Relaxed structures from a DFT study of these cases:
- methoxo(methyl)bis(methylcyclopentadienyl)hafnium adsorbed on a full inhibitor layer of ethanol (bound by EtOH → C2H5O* + ½ H2; 6.7 per nm²) on bare W(110)
- the reaction Hf(MeCp)2Me(OMe) → C14H19HfO* + H* (by C-H scission; Hf(MeCp)2Me(OMe) = methoxo(methyl)bis(methylcyclopentadienyl)hafnium) at a full inhibitor layer of ethanol (bound by EtOH → C2H5O* + ½ H2; 6.7 per nm²) on bare W(110)
- the reaction Hf(MeCp)2Me(OMe) → Hf(MeCp)2(OMe)* + Me* (Hf(MeCp)2Me(OMe) = methoxo(methyl)bis(methylcyclopentadienyl)hafnium) at a full inhibitor layer of ethanol (bound by EtOH → C2H5O* + ½ H2; 6.7 per nm²) on bare W(110)
- the reaction [C2H5O]* + Hf(MeCp)2Me(OMe) → Me* + [C2H5O]Hf(MeCp)2(OMe) (Hf(MeCp)2Me(OMe) = methoxo(methyl)bis(methylcyclopentadienyl)hafnium) at a full inhibitor layer of ethanol (bound by EtOH → C2H5O* + ½ H2; 6.7 per nm²) on bare W(110)
- methoxo(methyl)bis(methylcyclopentadienyl)hafnium adsorbed on a full inhibitor layer of ethanol (bound by EtOH → C2H5O* + ½ H2; 6.7 per nm²), less one molecule per cell, on bare W(110)
- the reaction Hf(MeCp)2Me(OMe) → C14H19HfO* + H* (by C-H scission; Hf(MeCp)2Me(OMe) = methoxo(methyl)bis(methylcyclopentadienyl)hafnium) at a full inhibitor layer of ethanol (bound by EtOH → C2H5O* + ½ H2; 6.7 per nm²), less one molecule per cell, on bare W(110)
- the reaction Hf(MeCp)2Me(OMe) → Hf(MeCp)2(OMe)* + Me* (Hf(MeCp)2Me(OMe) = methoxo(methyl)bis(methylcyclopentadienyl)hafnium) at a full inhibitor layer of ethanol (bound by EtOH → C2H5O* + ½ H2; 6.7 per nm²), less one molecule per cell, on bare W(110)
- the reaction [C2H5O]* + Hf(MeCp)2Me(OMe) → Me* + [C2H5O]Hf(MeCp)2(OMe) (Hf(MeCp)2Me(OMe) = methoxo(methyl)bis(methylcyclopentadienyl)hafnium) at a full inhibitor layer of ethanol (bound by EtOH → C2H5O* + ½ H2; 6.7 per nm²), less one molecule per cell, on bare W(110)

They can include metastable forms and reference structures, such as a clean host or a free molecule. Learned potentials proposed many of the starting structures, and made any amorphous part.

A slab (C20H50O10W84), relaxed in r2SCAN+rVV10 with the first 42 atoms held:
164
Lattice="12.9382 0 0 -5.9863 11.47 0 0 0 25" pbc="T T F"
W 3.862 0.273 6
W 11.586 0.819 6
W 6.373 1.365 6
W 1.159 1.912 6
W 8.883 2.458 6
W 3.669 3.004 6
W -1.545 3.55 6
W 6.179 4.096 6
W 0.965 4.643 6
W 8.69 5.189 6
W 3.476 5.735 6
W -1.738 6.281 6
W 5.986 6.827 6
W 0.772 7.374 6
W 8.497 7.92 6
W 3.283 8.466 6
W -1.931 9.012 6
W 5.793 9.558 6
W 0.579 10.104 6
W -4.635 10.651 6
W 3.09 11.197 6
W 0 0 8.235
W 7.724 0.546 8.235
W 2.51 1.092 8.235
W 10.235 1.639 8.235
W 5.021 2.185 8.235
W -0.193 2.731 8.235
W 7.531 3.277 8.235
W 2.317 3.823 8.235
W 10.042 4.37 8.235
W 4.828 4.916 8.235
W -0.386 5.462 8.235
W 7.338 6.008 8.235
W 2.124 6.554 8.235
W -3.09 7.101 8.235
W 4.635 7.647 8.235
W -0.579 8.193 8.235
W 7.145 8.739 8.235
W 1.931 9.285 8.235
W -3.283 9.832 8.235
W 4.441 10.378 8.235
W -0.772 10.924 8.235
W 3.87 0.27 10.496
W 11.577 0.81 10.461
W 6.377 1.365 10.458
W 1.168 1.905 10.468
W 8.884 2.463 10.456
W 3.654 2.989 10.518
W -1.56 3.526 10.49
W 6.172 4.091 10.47
W 0.954 4.629 10.465
W 8.689 5.192 10.471
W 3.472 5.745 10.489
W -1.735 6.281 10.466
W 5.992 6.837 10.451
W 0.779 7.377 10.476
W 8.505 7.904 10.476
W 3.283 8.472 10.466
W -1.926 9.007 10.485
W 5.769 9.526 10.498
W 0.576 10.095 10.47
W -4.64 10.639 10.463
W 3.1 11.208 10.476
W 7.745 0.59 12.55
W 4.847 4.961 12.545
W -0.021 0.041 12.594
W -0.271 2.706 12.588
W 10.066 4.4 12.602
W -0.34 5.511 12.63
W 2.109 6.481 12.581
W 7.071 8.655 12.587
W -3.254 9.852 12.649
W 4.375 10.329 12.637
W 2.376 0.989 12.674
W 5.083 2.152 12.715
W 7.535 3.283 12.656
W 7.346 6.007 12.663
W -3.104 7.119 12.685
W -0.556 8.142 12.663
W 1.931 9.339 12.672
W -0.827 10.974 12.683
W 2.318 3.75 12.779
W 10.174 1.605 12.89
W 4.593 7.566 12.9
O 4.177 3.655 14.042
O 6.226 10.116 13.999
O -1.125 4.17 14.061
O -3.494 8.521 14.321
O 0.615 8.927 14.301
O 5.049 0.762 14.404
O 2.204 2.168 14.381
O 7.283 4.594 14.354
O 10.282 1.688 14.819
O 4.698 7.645 14.835
H 6.993 0.334 14.974
H 0.456 1.378 15.136
H 9.102 4.205 15.238
H 1.25 7.212 15.258
C 6.081 0.806 15.387
C 8.204 4.812 15.424
H 8.521 5.862 15.397
H -1.759 8.171 15.364
C 6.66 10.08 15.382
H -5.272 10.504 15.39
C 1.401 1.815 15.499
H 8.414 2.103 15.537
C 4.277 3.677 15.483
C -0.795 4.236 15.464
H 0.295 4.3 15.497
H 6.598 7.214 15.511
C 0.965 8.25 15.509
C -2.671 8.763 15.471
H -2.365 9.814 15.47
H 6.329 1.852 15.59
H 3.393 5.644 15.648
H 5.454 5.916 15.621
H 3.001 8.916 15.642
H 5.313 3.935 15.703
H -1.061 6.343 15.658
H 6.735 9.034 15.662
C 9.317 1.559 15.837
H 4.085 2.659 15.819
C 5.546 6.994 15.753
H 2.591 0.058 15.853
H 9.036 0.499 15.911
H -1.123 3.292 15.902
H 11.652 0.404 15.969
H 2.278 4.322 15.961
H 1.151 2.718 16.056
C 3.305 4.654 16.098
H 0.07 8.202 16.141
H -2.461 5.416 16.2
C -1.375 5.433 16.168
C 2.084 8.961 16.231
H 4.714 10.406 16.216
C 5.719 10.832 16.272
C 2.128 0.864 16.424
H 1.822 10.002 16.417
H -0.534 10.515 16.461
C 5.674 0.095 16.659
H -3.757 7.387 16.737
H 7.324 3.432 16.85
C 7.613 4.482 16.781
C -3.392 8.416 16.755
H -4.241 9.078 16.929
H 2.909 1.383 16.979
H 6.74 5.094 16.996
H 4.794 0.559 17.105
H 1.429 0.44 17.15
C 9.817 2.055 17.181
H 10.039 3.122 17.156
H 3.506 4.732 17.17
H -0.996 5.456 17.194
C 5.215 7.392 17.179
H 2.266 8.475 17.194
H 5.276 8.472 17.311
H 6.065 10.769 17.308
H 6.49 0.144 17.385
H 4.203 7.082 17.439
H 10.715 1.524 17.497
H 8.356 4.677 17.559
H -2.704 8.519 17.6
H 9.046 1.893 17.939
H 5.911 6.925 17.879

A slab (C34H70HfO11W84, net moment 1 μB), relaxed in r2SCAN+rVV10 with the first 42 atoms held:
200
Lattice="12.9382 0 0 -5.9863 11.47 0 0 0 32.5" pbc="T T F"
W 3.862 0.273 6
W 11.586 0.819 6
W 6.373 1.365 6
W 1.159 1.912 6
W 8.883 2.458 6
W 3.669 3.004 6
W -1.545 3.55 6
W 6.179 4.096 6
W 0.965 4.643 6
W 8.69 5.189 6
W 3.476 5.735 6
W -1.738 6.281 6
W 5.986 6.827 6
W 0.772 7.374 6
W 8.497 7.92 6
W 3.283 8.466 6
W -1.931 9.012 6
W 5.793 9.558 6
W 0.579 10.104 6
W -4.635 10.651 6
W 3.09 11.197 6
W 0 0 8.235
W 7.724 0.546 8.235
W 2.51 1.092 8.235
W 10.235 1.639 8.235
W 5.021 2.185 8.235
W -0.193 2.731 8.235
W 7.531 3.277 8.235
W 2.317 3.823 8.235
W 10.042 4.37 8.235
W 4.828 4.916 8.235
W -0.386 5.462 8.235
W 7.338 6.008 8.235
W 2.124 6.554 8.235
W -3.09 7.101 8.235
W 4.635 7.647 8.235
W -0.579 8.193 8.235
W 7.145 8.739 8.235
W 1.931 9.285 8.235
W -3.283 9.832 8.235
W 4.441 10.378 8.235
W -0.772 10.924 8.235
W 3.87 0.273 10.494
W 11.581 0.813 10.458
W 6.367 1.356 10.471
W 1.169 1.918 10.48
W 8.884 2.466 10.453
W 3.654 2.986 10.521
W -1.554 3.536 10.492
W 6.166 4.09 10.477
W 0.957 4.635 10.488
W 8.68 5.189 10.46
W 3.477 5.738 10.481
W -1.749 6.267 10.451
W 5.994 6.838 10.455
W 0.769 7.372 10.468
W 8.498 7.9 10.473
W 3.291 8.477 10.455
W -1.92 9.017 10.487
W 5.774 9.527 10.5
W 0.582 10.099 10.464
W -4.637 10.636 10.466
W 3.101 11.211 10.468
W 7.756 0.614 12.544
W 4.845 4.977 12.542
W -0.016 0.042 12.593
W -0.294 2.682 12.608
W 10.081 4.401 12.606
W 2.142 6.558 12.553
W -0.589 8.137 12.591
W 7.086 8.639 12.616
W 1.934 9.354 12.64
W -3.266 9.856 12.64
W 4.372 10.337 12.625
W 2.388 0.983 12.674
W 5.06 2.127 12.72
W 7.525 3.277 12.652
W -0.329 5.491 12.698
W 7.355 5.985 12.675
W -3.12 7.095 12.654
W 2.285 3.712 12.835
W -0.802 10.952 12.765
W 10.178 1.61 12.865
W 4.601 7.567 12.892
O 6.192 10.125 13.987
O 4.201 3.669 14.059
O -1.222 4.134 14.105
O 0.352 9.282 14.144
O -3.637 8.526 14.275
O 2.243 2.152 14.412
O 7.259 4.578 14.368
C 1.404 5.5 14.397
O 5.008 0.736 14.462
O 10.227 1.625 14.81
H 2.062 6.314 14.78
O 4.657 7.658 14.835
H 1.779 4.569 14.86
H 0.431 5.689 14.873
H 0.433 1.464 15.129
H 6.811 0.045 15.161
H 9.067 4.194 15.276
H 8.328 2.089 15.375
H 8.467 5.842 15.435
H -2.009 8.054 15.424
C 6.601 10.089 15.376
H -5.327 10.501 15.397
C 6.025 0.745 15.465
H 6.482 1.735 15.487
C 1.393 1.86 15.505
C 4.481 3.495 15.469
C 8.162 4.791 15.451
H -2.436 5.91 15.54
H 6.549 7.232 15.546
H 0.258 7.757 15.522
H 2.623 8.601 15.542
C -2.881 8.71 15.483
C 0.467 8.832 15.514
H -2.507 9.741 15.507
H 8.807 0.417 15.615
H 5.543 3.712 15.563
C -1.226 4.132 15.554
H 5.416 5.925 15.616
C 9.156 1.454 15.706
H 4.298 2.447 15.679
H 6.655 9.042 15.656
H 11.073 3.298 15.829
C 5.493 7.003 15.761
H 2.455 0.044 15.909
H -0.214 3.9 15.881
H 11.627 0.43 15.98
H 1.175 2.793 16.038
H 3.57 5.373 16.074
C 1.829 9.097 16.107
H -0.315 9.33 16.088
H 2.051 10.163 16.141
C -1.684 5.436 16.169
H 4.65 10.45 16.178
H -0.864 6.144 16.307
C 5.665 10.85 16.261
C 3.67 4.346 16.413
C 2.053 0.894 16.463
H 2.674 3.942 16.591
H 8.798 7.413 16.673
C -3.686 8.405 16.728
C 5.502 0.392 16.847
C 7.567 4.454 16.805
H -1.199 11.039 16.807
H 7.285 3.402 16.878
H -4.475 9.136 16.899
H 2.876 1.371 16.994
H 6.69 5.062 17.022
H 1.843 8.718 17.134
H 1.331 0.541 17.204
C 9.498 1.747 17.155
H -2.109 5.239 17.16
C 5.122 7.398 17.177
H 5.005 1.239 17.324
H 9.786 2.789 17.306
H 5.244 8.471 17.331
H 5.992 10.758 17.301
H 4.192 4.363 17.376
H 1.662 6.287 17.433
H 4.079 7.152 17.381
H 6.336 0.091 17.489
H 10.297 1.111 17.53
H 8.314 4.652 17.581
H -3.022 8.425 17.594
H 8.61 1.563 17.767
H 5.748 6.877 17.907
H -0.664 2.498 18.192
H -0.749 7.852 18.215
C 1.776 6.18 18.52
H 1.963 3.013 18.688
H 2.692 5.609 18.705
H 1.911 7.181 18.95
O 0.677 5.535 19.066
H -3.268 6.578 19.144
H -1.455 9.203 19.106
C -0.845 8.301 19.207
C -0.711 2.62 19.266
H 0.15 8.613 19.528
C 1.838 2.692 19.723
H 10.029 2.656 19.668
H 2.238 1.678 19.81
C 11.039 2.723 20.041
C -2.619 6.559 20.007
C 0.401 2.738 20.125
Hf -0.772 4.946 20.192
C -1.447 7.352 20.192
H 2.446 3.345 20.354
C -2.857 5.847 21.215
C 11.421 2.891 21.389
C -0.097 2.951 21.444
H 9.266 5.161 21.39
C -0.946 7.071 21.484
H -0.051 7.496 21.914
C -1.815 6.144 22.116
H 10.752 3.007 22.227
H 0.504 3.032 22.338
H -1.693 5.739 23.11

A slab (C20H50O10W84), relaxed in r2SCAN+rVV10 with the first 42 atoms held:
164
Lattice="12.9382 0 0 -5.9863 11.47 0 0 0 25" pbc="T T F"
W 3.862 0.273 6
W 11.586 0.819 6
W 6.373 1.365 6
W 1.159 1.912 6
W 8.883 2.458 6
W 3.669 3.004 6
W -1.545 3.55 6
W 6.179 4.096 6
W 0.965 4.643 6
W 8.69 5.189 6
W 3.476 5.735 6
W -1.738 6.281 6
W 5.986 6.827 6
W 0.772 7.374 6
W 8.497 7.92 6
W 3.283 8.466 6
W -1.931 9.012 6
W 5.793 9.558 6
W 0.579 10.104 6
W -4.635 10.651 6
W 3.09 11.197 6
W 0 0 8.235
W 7.724 0.546 8.235
W 2.51 1.092 8.235
W 10.235 1.639 8.235
W 5.021 2.185 8.235
W -0.193 2.731 8.235
W 7.531 3.277 8.235
W 2.317 3.823 8.235
W 10.042 4.37 8.235
W 4.828 4.916 8.235
W -0.386 5.462 8.235
W 7.338 6.008 8.235
W 2.124 6.554 8.235
W -3.09 7.101 8.235
W 4.635 7.647 8.235
W -0.579 8.193 8.235
W 7.145 8.739 8.235
W 1.931 9.285 8.235
W -3.283 9.832 8.235
W 4.441 10.378 8.235
W -0.772 10.924 8.235
W 3.868 0.269 10.493
W 11.578 0.817 10.482
W 6.375 1.376 10.464
W 1.163 1.918 10.467
W 8.896 2.476 10.458
W 3.671 3.011 10.511
W -1.541 3.554 10.482
W 6.186 4.098 10.452
W 0.96 4.641 10.485
W 8.705 5.198 10.474
W 3.479 5.742 10.487
W -1.734 6.283 10.48
W 5.979 6.829 10.471
W 0.759 7.371 10.48
W 8.515 7.922 10.46
W 3.283 8.459 10.47
W -1.931 9.012 10.485
W 5.771 9.53 10.508
W 0.568 10.083 10.462
W -4.635 10.653 10.458
W 3.092 11.179 10.467
W 7.725 0.546 12.516
W 0.064 0.063 12.608
W 2.418 1.028 12.646
W -0.292 2.72 12.646
W 9.978 4.428 12.649
W 4.862 4.915 12.647
W 7.294 6.085 12.563
W 2.182 6.477 12.589
W 7.111 8.725 12.586
W 10.255 1.622 12.664
W 5.142 2.228 12.668
W 7.534 3.237 12.672
W 2.354 3.752 12.704
W -0.393 5.449 12.699
W -3.11 7.14 12.687
W -0.526 8.149 12.663
W 1.917 9.311 12.665
W -3.207 9.849 12.659
W 4.318 10.351 12.718
W -0.804 10.956 12.682
W 4.624 7.673 12.887
O 3.141 5.156 14.13
O 6.474 10.136 14.088
O 10.173 0.274 14.311
O 5.047 0.912 14.3
O 2.537 2.306 14.309
O 8.701 3.932 14.342
O -3.357 8.494 14.346
O -0.18 4.071 14.35
O 0.746 8.767 14.357
H 7.671 5.687 14.794
O 4.657 7.72 14.825
H 8.201 0.06 14.902
H 10.876 3.728 15.145
H 6.818 1.495 15.174
H 0.809 1.59 15.151
H 0.848 6.87 15.153
H 2.347 7.825 15.224
C 9.212 0.124 15.35
C 8.364 4.953 15.268
H -1.626 7.947 15.319
H -4.864 10.547 15.289
C 1.261 7.866 15.353
C 7.058 10.164 15.409
C 5.818 1.151 15.476
C 1.77 2.01 15.479
C -1.032 3.885 15.487
H 9.272 5.517 15.512
H 6.574 7.429 15.517
C -2.476 8.625 15.468
H -2.071 9.641 15.483
C 2.923 5.153 15.56
H 5.534 6.04 15.595
H 3.918 3.275 15.746
H 1.871 4.895 15.698
C 5.544 7.124 15.746
H 0.257 10.547 15.726
H 2.828 0.171 15.792
H 9.176 2.208 15.768
H 7.133 9.134 15.753
H 3.388 10.619 15.828
H -1.232 5.978 15.921
H 3.078 6.176 15.899
H 12.152 0.549 16.031
H 5.352 1.981 16.015
H 1.558 2.941 16.01
H -0.724 2.96 15.988
H 6.871 3.752 16.232
C 9.296 1.275 16.32
C 3.828 4.201 16.303
C -0.095 11.384 16.33
C 2.501 1.035 16.375
C -0.959 5.056 16.44
C 6.267 10.993 16.383
C 7.71 4.393 16.509
H 4.823 4.608 16.46
H 5.271 10.581 16.53
H -3.676 7.33 16.715
H -1.07 11.128 16.746
H 10.254 1.291 16.84
H 3.38 1.487 16.831
C -3.19 8.307 16.766
C 0.949 8.282 16.776
H 0.042 5.179 16.862
H -0.12 8.426 16.938
H -3.947 9.057 16.999
H 8.501 1.207 17.066
H 8.417 3.807 17.098
H 7.338 5.209 17.134
H 1.469 9.2 17.051
H 6.584 0.063 17.162
H 1.838 0.698 17.175
C 5.184 7.491 17.171
H 3.396 3.983 17.284
H -1.659 4.904 17.267
H 5.213 8.572 17.31
H 6.781 10.993 17.348
H 4.18 7.146 17.43
H 1.288 7.489 17.449
H -2.472 8.287 17.59
H 5.89 7.038 17.871

A slab (C34H70HfO11W84), relaxed in r2SCAN+rVV10 with the first 42 atoms held:
200
Lattice="12.9382 0 0 -5.9863 11.47 0 0 0 32.5" pbc="T T F"
W 3.862 0.273 6
W 11.586 0.819 6
W 6.373 1.365 6
W 1.159 1.912 6
W 8.883 2.458 6
W 3.669 3.004 6
W -1.545 3.55 6
W 6.179 4.096 6
W 0.965 4.643 6
W 8.69 5.189 6
W 3.476 5.735 6
W -1.738 6.281 6
W 5.986 6.827 6
W 0.772 7.374 6
W 8.497 7.92 6
W 3.283 8.466 6
W -1.931 9.012 6
W 5.793 9.558 6
W 0.579 10.104 6
W -4.635 10.651 6
W 3.09 11.197 6
W 0 0 8.235
W 7.724 0.546 8.235
W 2.51 1.092 8.235
W 10.235 1.639 8.235
W 5.021 2.185 8.235
W -0.193 2.731 8.235
W 7.531 3.277 8.235
W 2.317 3.823 8.235
W 10.042 4.37 8.235
W 4.828 4.916 8.235
W -0.386 5.462 8.235
W 7.338 6.008 8.235
W 2.124 6.554 8.235
W -3.09 7.101 8.235
W 4.635 7.647 8.235
W -0.579 8.193 8.235
W 7.145 8.739 8.235
W 1.931 9.285 8.235
W -3.283 9.832 8.235
W 4.441 10.378 8.235
W -0.772 10.924 8.235
W 3.87 0.276 10.489
W 11.58 0.82 10.486
W 6.374 1.39 10.463
W 1.161 1.91 10.47
W 8.895 2.485 10.462
W 3.671 3.016 10.514
W -1.541 3.552 10.484
W 6.186 4.107 10.452
W 0.959 4.64 10.478
W 8.704 5.198 10.484
W 3.479 5.741 10.483
W -1.733 6.279 10.475
W 5.986 6.833 10.483
W 0.758 7.37 10.47
W 8.516 7.925 10.481
W 3.276 8.459 10.454
W -1.931 9.015 10.479
W 5.77 9.538 10.504
W 0.567 10.091 10.456
W -4.641 10.645 10.468
W 3.085 11.194 10.456
W 7.727 0.567 12.517
W 2.429 1.025 12.636
W -0.256 2.707 12.634
W 4.878 4.95 12.648
W 7.274 6.092 12.61
W 2.19 6.484 12.573
W -0.513 8.144 12.646
W 7.115 8.754 12.645
W 1.912 9.331 12.645
W 4.302 10.367 12.635
W 0.085 0.033 12.656
W 10.261 1.615 12.678
W 5.156 2.236 12.676
W 7.542 3.269 12.69
W 2.351 3.755 12.702
W 9.999 4.422 12.659
W -0.371 5.435 12.688
W -3.038 7.118 12.687
W -3.164 9.851 12.656
W -0.791 10.961 12.674
W 4.603 7.72 12.896
H 7.592 7.38 13.893
O 3.152 5.161 14.096
O 10.37 0.217 14.293
O 5.149 0.885 14.292
O 2.683 2.307 14.277
O -0.023 4.034 14.329
O -3.198 8.512 14.317
O 0.725 8.757 14.332
O 6.818 10.108 14.254
O 8.775 3.8 14.35
O 4.527 7.742 14.813
H 6.982 1.405 15.086
H 8.206 5.64 15.118
H 2.208 7.571 15.066
H 2.495 11.365 15.059
H 1.035 1.523 15.213
H -1.888 4.074 15.2
H 0.567 6.903 15.218
H -1.395 8.992 15.214
C 1.171 7.812 15.316
H -4.457 10.722 15.281
C 9.519 0.003 15.417
C 5.977 1.105 15.432
C 1.98 2.007 15.492
C -0.87 3.766 15.46
C 8.498 4.638 15.475
C 2.926 5.164 15.524
C -2.399 8.654 15.494
C 7.559 10.17 15.477
H -0.902 2.681 15.613
H -1.953 6.569 15.61
H 4.149 3.42 15.747
H 6.525 3.904 15.735
H 1.902 4.821 15.661
H 0.399 10.508 15.692
H 3.183 0.268 15.846
H 2.988 6.199 15.845
H 5.794 6.501 15.841
H 6.233 8.195 15.827
H 7.85 9.151 15.752
H 9.454 2.082 15.893
C 5.382 7.518 15.908
H 3.808 10.508 15.86
H 5.568 1.961 15.974
H 1.734 2.943 15.989
H 9.429 4.771 16.037
H -2.85 9.445 16.106
H 12.489 0.379 16.307
C 7.417 4.05 16.343
C 3.932 4.341 16.282
C -2.363 7.353 16.253
C 0.061 11.348 16.296
C 2.795 1.12 16.403
C 9.634 1.136 16.407
H 4.858 4.888 16.424
H -0.219 5.524 16.542
H -3.368 7.064 16.562
C 6.745 10.818 16.568
C -0.414 4.468 16.721
C 1.117 8.332 16.738
H 5.81 10.281 16.73
H -0.908 11.099 16.729
H 3.64 1.651 16.839
H 7.712 3.09 16.767
H 10.619 1.169 16.873
H 1.806 9.164 16.887
H 0.115 8.652 17.021
H 6.758 0.031 17.112
H 2.165 0.759 17.219
H 8.895 1.025 17.205
H 0.481 4.017 17.155
H 7.189 4.732 17.167
H -1.752 7.438 17.155
C 4.669 7.749 17.227
H 4.182 8.726 17.229
H 3.532 4.091 17.269
H 3.908 6.994 17.429
H 1.411 7.523 17.414
H -1.208 4.407 17.467
H 7.486 7.027 17.457
H -5.631 10.813 17.506
H 9.728 3.694 18.038
H 5.391 7.722 18.048
C 7.953 7.202 18.421
H 8.052 8.214 18.812
O 8.533 6.207 19.016
C 9.704 3.464 19.092
H -1.179 5.985 19.074
H 7.522 3.237 19.484
H -1.089 3.55 19.69
C 8.536 3.235 19.856
C 10.815 3.404 19.963
H -1.601 7.421 20.002
C -1.502 6.33 20.061
H 6.329 7.034 20.249
Hf 9.44 5.419 20.617
H -0.679 6.124 20.756
H -4.181 8.472 21.106
C 8.939 3.02 21.198
C 10.35 3.122 21.272
C 6.3 6.838 21.327
H 5.706 5.94 21.5
C 8.767 7.579 21.714
H 5.779 7.679 21.793
C 7.673 6.688 21.891
H 8.287 2.794 22.027
H 11.651 1.884 22.437
C -3.065 7.09 22.444
C 11.202 2.881 22.477
H -0.92 3.603 22.549
H -2.088 7.544 22.494
C 8.132 5.638 22.72
H 7.529 4.807 23.054
C 9.489 5.882 23.062
H 10.616 2.936 23.395
H 10.11 5.265 23.693

A slab (C34H70HfO11W84), relaxed in r2SCAN+rVV10 with the first 42 atoms held:
200
Lattice="12.9382 0 0 -5.9863 11.47 0 0 0 32.5" pbc="T T F"
W 3.862 0.273 6
W 11.586 0.819 6
W 6.373 1.365 6
W 1.159 1.912 6
W 8.883 2.458 6
W 3.669 3.004 6
W -1.545 3.55 6
W 6.179 4.096 6
W 0.965 4.643 6
W 8.69 5.189 6
W 3.476 5.735 6
W -1.738 6.281 6
W 5.986 6.827 6
W 0.772 7.374 6
W 8.497 7.92 6
W 3.283 8.466 6
W -1.931 9.012 6
W 5.793 9.558 6
W 0.579 10.104 6
W -4.635 10.651 6
W 3.09 11.197 6
W 0 0 8.235
W 7.724 0.546 8.235
W 2.51 1.092 8.235
W 10.235 1.639 8.235
W 5.021 2.185 8.235
W -0.193 2.731 8.235
W 7.531 3.277 8.235
W 2.317 3.823 8.235
W 10.042 4.37 8.235
W 4.828 4.916 8.235
W -0.386 5.462 8.235
W 7.338 6.008 8.235
W 2.124 6.554 8.235
W -3.09 7.101 8.235
W 4.635 7.647 8.235
W -0.579 8.193 8.235
W 7.145 8.739 8.235
W 1.931 9.285 8.235
W -3.283 9.832 8.235
W 4.441 10.378 8.235
W -0.772 10.924 8.235
W 6.184 4.102 10.446
W 3.87 0.276 10.491
W 11.579 0.822 10.485
W 6.375 1.383 10.465
W 1.162 1.915 10.469
W 8.895 2.482 10.462
W 3.67 3.016 10.514
W -1.541 3.556 10.484
W 0.959 4.643 10.481
W 8.707 5.198 10.482
W 3.478 5.744 10.483
W -1.735 6.281 10.477
W 5.983 6.834 10.476
W 0.759 7.372 10.473
W 8.517 7.927 10.474
W 3.278 8.46 10.455
W -1.93 9.015 10.48
W 5.768 9.537 10.507
W 0.568 10.088 10.46
W -4.638 10.651 10.463
W 3.085 11.187 10.463
W 7.729 0.556 12.52
W 0.082 0.042 12.642
W 2.426 1.034 12.641
W -0.261 2.711 12.634
W 4.887 4.944 12.637
W 7.28 6.074 12.578
W 2.203 6.499 12.583
W -0.527 8.139 12.647
W 7.115 8.76 12.621
W 10.262 1.621 12.676
W 5.157 2.228 12.675
W 7.542 3.26 12.686
W 2.353 3.759 12.702
W 9.998 4.421 12.662
W -0.373 5.449 12.69
W -3.05 7.131 12.705
W 1.928 9.304 12.669
W -3.172 9.863 12.654
W 4.303 10.36 12.656
W -0.789 10.957 12.682
W 4.632 7.713 12.907
H 7.864 7.347 13.751
O 3.17 5.176 14.082
O 6.762 10.117 14.224
O 10.334 0.244 14.297
O 5.117 0.882 14.296
O 2.662 2.33 14.281
O 8.761 3.802 14.343
O -0.037 4.049 14.317
O -3.285 8.581 14.333
O 0.666 8.799 14.329
O 4.741 7.708 14.829
H 6.95 1.344 15.123
H 8.231 5.647 15.116
H 1.097 6.943 15.088
H 2.457 11.374 15.052
H 0.986 1.598 15.208
H -1.907 4.034 15.18
H -1.506 8.946 15.302
H -4.554 10.767 15.286
C 9.476 0.047 15.417
C 5.929 1.081 15.451
C 1.935 2.072 15.49
C -0.871 3.826 15.466
C 8.481 4.636 15.472
C 2.941 5.28 15.507
C 0.879 7.954 15.46
C -2.557 8.757 15.54
C 7.446 10.239 15.475
H 1.891 5.029 15.649
H 5.866 6.161 15.555
H 6.658 7.713 15.552
H -0.824 2.761 15.72
H 6.484 3.936 15.682
C 5.699 7.227 15.748
H 0.211 10.457 15.729
H 9.387 2.141 15.841
H 4.056 3.47 15.794
H 3.094 6.327 15.757
H 2.923 8.51 15.831
H 7.7 9.237 15.828
H 3.088 0.314 15.878
H -2.379 6.655 15.915
H 3.776 10.573 15.89
H 5.546 1.952 15.99
H 1.697 3.025 15.963
H -0.067 7.887 16.008
H -2.935 9.656 16.037
H 12.358 0.504 16.139
H 9.4 4.723 16.061
C 7.365 4.073 16.31
C 3.843 4.393 16.329
H -0.371 5.723 16.349
C -0.047 11.328 16.33
C 2.724 1.186 16.422
C 9.555 1.206 16.38
C -2.729 7.55 16.433
C 1.975 8.458 16.368
C 6.603 10.968 16.489
C -0.466 4.679 16.647
H 4.785 4.871 16.575
H -3.783 7.403 16.689
H 5.664 10.445 16.659
H 3.588 1.7 16.841
H 7.627 3.117 16.761
H 1.74 9.439 16.777
H -1.015 11.16 16.803
H 10.526 1.255 16.875
H 0.479 4.354 17.088
H 7.124 4.761 17.125
H 0.701 11.448 17.117
H 2.09 0.857 17.248
H 8.785 1.11 17.152
C 5.285 7.472 17.186
H 2.088 7.766 17.208
H 3.34 4.142 17.268
H -1.236 4.612 17.418
H -2.16 7.666 17.359
H 5.095 8.531 17.366
H 7.138 11.032 17.441
H 4.385 6.918 17.458
H 6.091 7.153 17.853
H 9.695 3.286 18.221
H 4.787 2.908 18.424
H 9.443 4.998 18.564
H 5.71 1.334 18.93
C 5.645 2.42 18.872
C 9.662 4.028 19.025
O 6.569 3.154 19.41
H 10.678 4.094 19.434
H 7.842 0.529 19.5
H 7.675 6.465 19.631
H 10.366 1.399 19.661
H 5.13 5.441 19.654
C 8.303 0.976 20.368
C 9.63 1.443 20.449
Hf 8.133 3.471 20.596
C 7.694 5.96 20.586
C 5.168 5.406 20.744
H 4.62 4.519 21.067
H 4.643 6.285 21.127
C 6.578 5.384 21.23
H -3.089 6.074 21.157
C 8.847 5.75 21.391
H -1.266 3.094 21.483
C 7.663 1.254 21.6
C 9.837 2.006 21.736
H 6.633 1.042 21.845
C 11.128 2.55 22.257
C 8.616 1.876 22.445
C 7.053 4.769 22.416
C 8.448 5.026 22.528
H 11.776 1.74 22.604
H 10.97 3.224 23.099
H 6.445 4.231 23.129
H 9.088 4.705 23.335
H 8.444 2.202 23.46
